Relaxed point defects in SiI3 (Pnma)

Each is one defect in a periodic cell, named by the atoms that it adds and removes. Nearby atoms may have rearranged, and its site needn't be the most stable one. Unless it was free, the lattice is the bulk crystal's, which may come from another functional.

Te in place of one I atom (I47Si16Te, charge -1), relaxed in r2SCAN+rVV10:
64
Lattice="0 -12.4001 -7.8164 0 12.4001 -7.8164 13.6007 0 -7.8164" pbc="T T T"
I 10.253 -3.029 -18.776
I 10.044 1.074 -18.704
I 13.401 -0.796 -17.585
I 13.408 7.004 -17.584
Si 12.26 -2.947 -17.372
I 6.737 -1.064 -17.436
Te 13.405 3.093 -17.433
I 3.343 1.082 -16.476
Si 11.559 -3.096 -15.15
Si 11.563 9.294 -15.149
I 10.167 -9.3 -14.886
I 10.355 3.108 -14.94
I 10.272 -5.152 -14.819
I 10.202 -1.118 -14.672
I 10.204 7.318 -14.667
I 6.834 -7.268 -13.927
I 6.978 1.096 -13.944
I 6.979 5.124 -13.924
I 13.599 -3.129 -13.791
Si 1.35 3.099 -13.826
I 6.802 -3.081 -13.561
Si 8.33 3.108 -13.571
I 6.802 9.296 -13.553
Si 8.127 -9.298 -13.539
I 0.037 1.069 -13.497
I 3.456 -5.131 -12.626
I 3.434 -1.082 -12.583
I 3.434 7.271 -12.583
I 3.348 3.102 -12.432
Si 4.753 -3.105 -12.212
Si 4.751 9.297 -12.209
Si 8.753 -9.301 -11.292
Si 8.884 3.101 -11.298
I 10.259 -3.179 -10.969
I 10.067 -7.289 -10.881
I 10.182 1.076 -10.836
I 10.184 5.124 -10.825
I 6.703 -9.303 -9.953
I 0.043 -4.92 -9.976
Si 5.435 -3.098 -9.979
I 6.787 3.089 -10.027
Si 5.432 9.301 -9.976
I 0.003 -9.297 -9.603
I 6.742 -5.131 -9.632
Si 12.261 -3.25 -9.556
I 6.779 -1.09 -9.643
I 6.772 7.291 -9.637
I 3.35 -7.27 -8.658
I 3.334 1.113 -8.656
I 3.33 5.093 -8.656
I 3.447 -3.083 -8.564
I 3.443 9.269 -8.565
Si 1.844 3.1 -8.376
Si 2.033 -9.293 -8.243
I 10.272 -1.052 -7.01
I 6.831 1.077 -6.129
Si 1.403 3.097 -6.079
I 0 9.338 -5.969
I 0.037 -7.272 -5.689
I 0.108 5.128 -5.553
I 0.109 1.065 -5.547
I 3.452 -1.08 -4.811
I 3.423 3.106 -4.662
I 0.041 -1.275 -2.166

Te in place of one I atom (I47Si16Te, charge +1), relaxed in r2SCAN+rVV10:
64
Lattice="0 -12.4001 -7.8164 0 12.4001 -7.8164 13.6007 0 -7.8164" pbc="T T T"
I 10.174 -3.235 -18.794
I 9.987 0.972 -18.684
I 13.511 -5.306 -17.858
I 13.573 -1.293 -17.927
I 13.508 7.35 -17.842
Si 12.226 -3.267 -17.476
I 6.789 -1.071 -17.261
I 13.115 2.618 -17.317
I 3.339 1.006 -16.586
Si 11.662 -3.19 -15.211
Si 11.639 9.39 -15.194
I 9.684 2.842 -14.934
I 10.33 -9.318 -14.805
I 10.412 -1.116 -14.84
I 10.313 7.375 -14.797
I 10.335 -5.171 -14.697
I 6.996 -7.205 -13.877
I 6.004 1.71 -13.779
Si 1.777 3.065 -13.598
I 6.996 5.578 -13.6
Si 8.251 -9.271 -13.518
I 6.952 -2.987 -13.482
I 6.875 9.456 -13.482
Si 7.897 3.353 -13.37
I 0.419 1.06 -13.262
I 13.567 1.368 -13.254
I 3.633 -5.165 -12.618
I 3.474 -1.17 -12.583
I 3.473 7.462 -12.587
Si 4.892 -3.122 -12.173
Te 3.879 3.181 -12.077
Si 4.831 9.447 -12.13
Si 8.785 -9.328 -11.256
Si 8.749 3.047 -11.215
I 9.847 0.889 -11.064
I 10.203 -3.029 -10.996
I 10.319 4.882 -10.9
I 10.14 -7.361 -10.738
I 6.656 -9.282 -10.045
I 13.561 -1.008 -10.025
Si 5.468 -3.135 -9.913
Si 5.443 9.34 -9.879
I 6.857 3.172 -9.667
I 2.85 4.703 -9.669
Si 12.225 -3.006 -9.634
I 6.858 -5.106 -9.544
I 6.681 -1.061 -9.491
I 6.695 7.272 -9.545
I 0.09 -9.196 -9.254
I 3.126 0.821 -8.716
I 3.425 -3.217 -8.582
I 3.596 -7.339 -8.542
Si 1.698 2.754 -8.46
I 3.401 9.286 -8.544
Si 2.247 -9.316 -8.088
I 10.363 -0.986 -6.908
Si 1.354 3.23 -6.193
I 0.136 -3.146 -6.097
I 6.9 1.133 -6.09
I 0.184 5.357 -6.098
I 0.114 9.345 -6.077
I 0.416 -7.347 -5.372
I 3.467 3.26 -4.994
I 3.523 -0.938 -4.741

Te in place of one I atom (I47Si16Te, atomic moments summing to 0.6 μB), relaxed in r2SCAN+rVV10:
64
Lattice="0 -12.4001 -7.8164 0 12.4001 -7.8164 13.6007 0 -7.8164" pbc="T T T"
I 10.203 -3.063 -18.782
I 10.25 1.136 -18.638
I 13.547 -5.081 -17.785
I 13.55 -1.045 -17.763
I 13.562 7.244 -17.74
Te 13.368 3.205 -17.5
Si 12.218 -3.068 -17.405
I 6.753 -1.092 -17.368
I 3.376 1.092 -16.54
Si 11.576 -3.083 -15.16
Si 11.569 9.276 -15.154
I 10.199 -9.294 -14.855
I 10.259 -5.107 -14.772
I 10.188 3.135 -14.835
I 10.259 -1.072 -14.726
I 10.257 7.261 -14.718
Si 1.368 3.088 -13.913
I 6.867 -7.291 -13.806
I 6.884 1.063 -13.826
I 6.856 5.128 -13.811
I 0.072 1.046 -13.56
Si 8.201 -9.305 -13.455
I 6.854 -3.112 -13.512
Si 8.177 3.104 -13.452
I 6.835 9.304 -13.509
I 3.484 -5.142 -12.597
I 3.486 -1.106 -12.618
I 3.451 7.291 -12.613
I 3.377 3.102 -12.532
Si 4.797 -3.122 -12.181
Si 4.774 9.302 -12.183
Si 8.875 -9.274 -11.219
Si 8.839 3.101 -11.212
I 10.224 -3.157 -10.968
I 10.117 -7.201 -10.832
I 10.167 1.084 -10.818
I 10.145 5.128 -10.802
I 13.555 -1.119 -9.977
I 6.847 -9.347 -9.856
Si 5.434 -3.094 -9.934
I 6.784 3.081 -9.874
Si 5.422 9.294 -9.938
I 0.013 -9.318 -9.691
Si 12.228 -3.132 -9.578
I 6.74 -1.063 -9.575
I 6.708 7.25 -9.585
I 6.743 -5.12 -9.547
I 3.192 1.079 -8.823
I 3.215 5.13 -8.813
I 3.356 -7.266 -8.73
I 3.412 -3.091 -8.564
I 3.409 9.294 -8.559
Si 1.876 3.109 -8.389
Si 2.047 -9.293 -8.331
I 10.256 -1.096 -6.965
Si 1.352 3.095 -6.117
I 0.028 -3.106 -6.008
I 6.898 1.057 -5.975
I 0.02 9.3 -6.001
I 0.05 -7.288 -5.732
I 0.033 1.064 -5.726
I 0.07 5.135 -5.674
I 3.471 -1.073 -4.779
I 3.382 3.076 -4.755

Te in place of one I atom (I47Si16Te, charge +3), loosely relaxed in r2SCAN+rVV10:
64
Lattice="0 -12.4001 -7.8164 0 12.4001 -7.8164 13.6007 0 -7.8164" pbc="T T T"
I 10.181 -3.214 -18.766
I 9.966 1.053 -18.448
I 13.465 -1.14 -17.881
I 13.457 7.333 -17.875
I 13.566 -5.183 -17.779
I 13.055 3.069 -17.578
Si 12.205 -3.192 -17.414
I 6.755 -1.136 -17.163
I 3.506 1.048 -16.5
Si 11.624 -3.104 -15.154
Si 11.622 9.308 -15.156
I 9.208 3.137 -14.947
I 10.335 -1.049 -14.79
I 10.337 7.252 -14.783
I 10.497 -9.289 -14.728
I 10.349 -5.114 -14.642
I 7.117 -7.245 -13.877
Si 1.772 3.095 -13.684
Si 8.389 -9.3 -13.49
I 6.979 -3.06 -13.431
I 6.962 9.228 -13.424
I 0.537 1.069 -13.209
I 6.042 1.165 -13.244
I 6.027 5.052 -13.228
Si 7.68 3.114 -13.11
I 3.41 -1.384 -12.722
I 3.383 7.59 -12.692
I 3.725 -5.329 -12.544
Si 4.922 -3.249 -12.135
Si 4.911 9.45 -12.122
Te 4.06 3.099 -11.852
Si 8.748 -9.301 -11.202
I 10.087 1.095 -10.976
Si 8.767 3.116 -11.042
I 10.063 5.152 -10.984
I 10.172 -2.988 -10.949
I 9.983 -7.266 -10.633
I 6.511 -9.299 -10.198
I 13.55 -1.015 -9.972
Si 5.452 -3.07 -9.864
Si 5.441 9.271 -9.852
I 3.02 1.112 -9.752
I 3.001 5.049 -9.76
Si 12.198 -3.012 -9.602
I 6.732 -1.018 -9.525
I 6.722 7.223 -9.499
I 6.942 3.1 -9.412
I 6.761 -5.064 -9.345
I 0.122 -9.295 -9.23
Si 1.648 3.074 -8.811
I 3.506 -7.242 -8.673
I 3.366 -2.932 -8.603
I 3.349 9.146 -8.601
Si 2.328 -9.298 -8.165
I 10.335 -1.09 -6.828
Si 1.53 3.096 -6.47
I 7.119 1.041 -6.054
I 0.307 5.159 -6.076
I 0.089 -3.017 -6.027
I 0.292 1.054 -6.022
I 0.093 9.229 -6.035
I 3.739 3.101 -5.505
I 0.535 -7.285 -5.375
I 3.729 -0.864 -4.727

One interstitial H atom (HI48Si16, charge +1), relaxed in r2SCAN+rVV10:
65
Lattice="0 -12.4001 -7.8164 0 12.4001 -7.8164 13.6007 0 -7.8164" pbc="T T T"
I 10.228 -3.093 -18.779
I 10.165 1.086 -18.66
I 13.541 -5.139 -17.8
I 13.558 -1.078 -17.747
I 13.558 7.279 -17.736
Si 12.243 -3.107 -17.407
I 6.767 -1.033 -17.395
I 3.366 1.059 -16.551
Si 11.593 -3.134 -15.165
Si 11.584 9.32 -15.16
I 10.181 -9.311 -14.9
I 9.931 2.961 -14.915
I 10.245 -5.127 -14.756
I 10.317 -1.082 -14.758
I 10.265 7.3 -14.746
Si 1.337 3.083 -13.98
I 6.873 -7.267 -13.844
I 6.459 1.278 -13.787
I 6.81 5.297 -13.758
Si 8.18 -9.297 -13.493
I 6.856 -3.041 -13.545
I 0.13 1.034 -13.54
I 6.836 9.351 -13.538
Si 8.059 3.26 -13.414
H 4.908 2.215 -13.251
I 3.494 -5.109 -12.645
I 3.443 -1.091 -12.603
I 3.445 7.361 -12.607
I 3.384 3.209 -12.444
Si 4.807 -3.099 -12.208
Si 4.79 9.366 -12.194
Si 8.854 -9.294 -11.258
Si 8.763 3.108 -11.192
I 10.234 -3.111 -10.968
I 10.01 1.039 -10.938
I 10.174 -7.285 -10.831
I 10.134 5.089 -10.843
Si 5.434 -3.103 -9.959
I 13.54 -1.062 -9.985
Si 5.442 9.344 -9.951
I 6.777 -9.282 -9.943
I 6.72 3.116 -9.859
I 0.031 -9.277 -9.689
I 0.045 3.084 -9.696
I 6.758 -5.126 -9.62
Si 12.243 -3.091 -9.584
I 6.739 -1.077 -9.569
I 6.743 7.31 -9.592
I 3.41 -7.286 -8.701
I 3.37 1.069 -8.691
I 3.374 5.124 -8.712
I 3.418 -3.122 -8.591
I 3.426 9.329 -8.581
Si 2.085 -9.299 -8.374
Si 2.062 3.097 -8.306
I 10.262 -1.067 -6.938
Si 1.345 3.112 -6.084
I 0.034 -3.152 -6.002
I 6.863 1.081 -6.017
I 0.03 9.323 -6
I 0.012 5.13 -5.771
I 0.086 -7.292 -5.7
I 0.023 1.089 -5.74
I 3.482 -1.021 -4.8
I 3.347 3.131 -4.686

One interstitial H atom (HI48Si16, charge -1), relaxed in r2SCAN+rVV10:
65
Lattice="0 -12.4001 -7.8164 0 12.4001 -7.8164 13.6007 0 -7.8164" pbc="T T T"
I 10.243 -3.075 -18.782
I 10.088 1.059 -18.679
I 13.552 -5.113 -17.775
I 13.564 -1.052 -17.688
I 13.568 7.249 -17.684
I 13.561 -9.299 -17.495
I 6.749 -1.043 -17.452
Si 12.253 -3.081 -17.389
I 13.164 3.096 -17.116
I 3.328 1.086 -16.559
Si 11.579 -3.106 -15.154
Si 11.576 9.31 -15.153
I 10.191 -9.298 -14.86
I 10.255 -5.124 -14.761
I 10.199 3.1 -14.839
I 10.251 -1.097 -14.742
I 10.255 7.297 -14.744
I 6.859 -7.277 -13.874
Si 1.396 3.104 -13.901
I 6.871 1.067 -13.841
I 6.861 5.128 -13.848
I 6.802 -3.096 -13.554
Si 8.162 -9.3 -13.494
I 0.09 1.09 -13.465
Si 8.18 3.101 -13.476
I 6.804 9.294 -13.547
I 3.437 -5.103 -12.603
I 3.457 -1.067 -12.56
I 3.487 3.107 -12.647
I 3.464 7.263 -12.561
Si 4.76 -3.101 -12.19
Si 4.762 9.297 -12.183
Si 8.8 -9.305 -11.252
Si 8.773 3.102 -11.218
I 10.246 -3.133 -10.968
I 10.087 -7.271 -10.856
I 10.115 1.095 -10.81
I 10.113 5.111 -10.818
H 2.358 3.055 -10.065
Si 5.447 -3.126 -9.962
I 13.543 -1.086 -9.959
Si 5.449 9.313 -9.955
I 6.754 -9.305 -9.905
I 6.714 3.106 -9.892
I 6.76 -5.162 -9.644
Si 12.253 -3.122 -9.57
I 6.795 -1.128 -9.604
I 6.799 7.316 -9.597
I 3.324 -7.285 -8.742
I 3.454 -3.165 -8.555
Si 2.087 3.078 -8.618
I 3.454 9.343 -8.553
I 3.389 5.274 -8.399
Si 2.001 -9.301 -8.339
I 3.39 0.885 -8.349
I 10.245 -1.077 -6.94
Si 1.456 3.098 -6.306
I 6.863 1.075 -6.059
I 0.018 -3.125 -5.983
I 0.013 9.328 -5.977
I 0.084 -7.284 -5.659
I 0.111 1.102 -5.695
I 0.12 5.106 -5.717
I 3.429 -1.107 -4.772
I 3.391 3.105 -4.752

One interstitial H atom (HI48Si16, atomic moments summing to 0.6 μB), loosely relaxed in r2SCAN+rVV10:
65
Lattice="0 -12.4001 -7.8164 0 12.4001 -7.8164 13.6007 0 -7.8164" pbc="T T T"
I 13.564 1.037 -21.049
I 10.24 -3.1 -18.769
I 10.14 1.073 -18.624
I 13.543 -5.144 -17.735
I 13.57 -1.104 -17.66
I 13.556 7.295 -17.684
Si 12.233 -3.121 -17.359
I 6.801 -1.106 -17.448
I 13.555 3.113 -17.388
I 3.457 1.013 -16.898
Si 11.554 -3.128 -15.127
Si 11.557 9.317 -15.133
I 10.18 -9.301 -14.878
I 10.151 3.1 -14.863
I 10.232 -5.143 -14.725
I 10.246 -1.1 -14.736
I 10.247 7.29 -14.735
I 6.862 -7.275 -13.823
I 6.815 1.082 -13.836
I 6.824 5.125 -13.832
I 6.823 -3.08 -13.558
I 6.826 9.285 -13.56
Si 8.18 -9.303 -13.474
Si 8.141 3.101 -13.477
Si 1.278 3.089 -13.427
I 13.574 -7.247 -13.282
I 3.458 -5.098 -12.654
I 3.449 -1.069 -12.607
I 3.451 7.255 -12.605
Si 4.774 -3.087 -12.216
I 3.384 3.101 -12.178
Si 4.777 9.274 -12.221
Si 8.847 -9.3 -11.236
Si 8.824 3.099 -11.243
I 10.238 -3.103 -10.952
I 10.152 -7.277 -10.822
I 10.141 1.079 -10.844
I 10.139 5.12 -10.846
Si 5.447 -3.093 -9.979
Si 5.448 9.292 -9.983
I 6.807 -9.292 -9.894
I 13.545 -1.056 -9.93
I 6.794 3.093 -9.871
I 6.795 -5.099 -9.63
I 6.733 -1.051 -9.606
I 6.738 7.252 -9.618
Si 12.234 -3.081 -9.549
I 3.448 -7.233 -9.033
Si 2.182 -9.316 -8.792
I 3.444 -3.13 -8.585
I 3.336 1.067 -8.641
I 3.352 5.139 -8.646
I 3.442 9.307 -8.592
Si 2.036 3.108 -8.287
H 1.729 -9.335 -7.213
I 10.236 -1.067 -6.918
Si 1.34 3.106 -6.077
I 0 -3.12 -5.965
I 6.858 1.073 -6.008
I 0.003 9.315 -5.971
I 0.05 1.059 -5.739
I 0.038 5.144 -5.741
I 3.458 -1.121 -4.854
I 3.411 3.122 -4.791
I 0.004 3.098 -2.099
